Relaxed surfaces of La2Pt6Al (R-3m)

Miller indices refer to the conventional cell with roughly a = 5.4 Å, c = 39.4 Å. A slab's termination, or an adsorbate's site, needn't be the most stable one. Unless it was free, the lattice is the bulk crystal's, which may come from another functional.

A (0001) slab with H added as an adsorbate (4 Al, 1 H, 8 La and 24 Pt atoms), relaxed in RPBE with the first 27 atoms held:
37
Lattice="5.5984 0 0 0 9.6967 0 0 0 28.7704" pbc="T T F"
Pt 0 9.633 6.629
La 2.799 1.335 7.3
La 0 6.585 7.381
Pt 1.377 4.022 8.843
Pt 4.222 4.022 8.843
Pt 2.799 6.42 8.811
Pt 0 1.653 8.864
Pt 1.416 8.797 8.908
Pt 4.182 8.797 8.908
Pt 0 0 10.972
Al 0 3.232 10.967
Pt 2.799 4.848 10.972
Al 2.799 8.081 10.967
La 2.799 1.616 11.207
La 0 6.464 11.207
Pt 0 1.616 13.135
Pt 1.4 4.04 13.135
Pt 4.199 4.04 13.135
Pt 2.799 6.464 13.135
Pt 1.4 8.889 13.135
Pt 4.199 8.889 13.135
La 2.799 1.616 15.063
La 0 6.464 15.063
Al 0 0 15.304
Pt 0 3.232 15.298
Al 2.799 4.848 15.304
Pt 2.799 8.081 15.298
Pt 0 1.578 17.431
Pt 1.425 4.093 17.386
Pt 4.173 4.093 17.386
Pt 2.799 6.485 17.432
Pt 1.377 8.91 17.423
Pt 4.222 8.91 17.423
La 0 6.312 18.892
La 2.799 1.878 18.997
Pt 0 3.293 19.663
H 0 3.32 21.264

A (0001) slab with H added as an adsorbate (4 Al, 1 H, 8 La and 24 Pt atoms), relaxed in RPBE with the first 27 atoms held:
37
Lattice="5.5984 0 0 0 9.6967 0 0 0 28.7704" pbc="T T F"
Pt 0 9.633 6.629
La 2.799 1.335 7.3
La 0 6.585 7.381
Pt 1.377 4.022 8.843
Pt 4.222 4.022 8.843
Pt 2.799 6.42 8.811
Pt 0 1.653 8.864
Pt 1.416 8.797 8.908
Pt 4.182 8.797 8.908
Pt 0 0 10.972
Al 0 3.232 10.967
Pt 2.799 4.848 10.972
Al 2.799 8.081 10.967
La 2.799 1.616 11.207
La 0 6.464 11.207
Pt 0 1.616 13.135
Pt 1.4 4.04 13.135
Pt 4.199 4.04 13.135
Pt 2.799 6.464 13.135
Pt 1.4 8.889 13.135
Pt 4.199 8.889 13.135
La 2.799 1.616 15.063
La 0 6.464 15.063
Al 0 0 15.304
Pt 0 3.232 15.298
Al 2.799 4.848 15.304
Pt 2.799 8.081 15.298
Pt 0 1.55 17.361
Pt 1.426 4.058 17.375
Pt 4.173 4.058 17.375
Pt 2.799 6.435 17.445
Pt 1.401 8.843 17.488
Pt 4.197 8.843 17.488
H 0 8.918 18.622
La 0 6.17 18.929
La 2.799 1.831 18.983
Pt 0 3.206 19.659

A (0001) slab (4 Al, 8 La and 24 Pt atoms), relaxed in RPBE with the first 27 atoms held:
36
Lattice="5.5984 0 0 0 9.6967 0 0 0 28.7704" pbc="T T F"
Pt 0 9.633 6.629
La 2.799 1.335 7.3
La 0 6.585 7.381
Pt 1.377 4.022 8.843
Pt 4.222 4.022 8.843
Pt 2.799 6.42 8.811
Pt 0 1.653 8.864
Pt 1.416 8.797 8.908
Pt 4.182 8.797 8.908
Pt 0 0 10.972
Al 0 3.232 10.967
Pt 2.799 4.848 10.972
Al 2.799 8.081 10.967
La 2.799 1.616 11.207
La 0 6.464 11.207
Pt 0 1.616 13.135
Pt 1.4 4.04 13.135
Pt 4.199 4.04 13.135
Pt 2.799 6.464 13.135
Pt 1.4 8.889 13.135
Pt 4.199 8.889 13.135
La 2.799 1.616 15.063
La 0 6.464 15.063
Al 0 0 15.304
Pt 0 3.232 15.298
Al 2.799 4.848 15.304
Pt 2.799 8.081 15.298
Pt 0 1.581 17.407
Pt 1.416 4.136 17.36
Pt 4.183 4.136 17.36
Pt 1.378 8.913 17.425
Pt 4.22 8.913 17.425
Pt 2.799 6.513 17.461
La 0 6.34 18.894
La 2.799 1.905 18.967
Pt 0 3.306 19.64
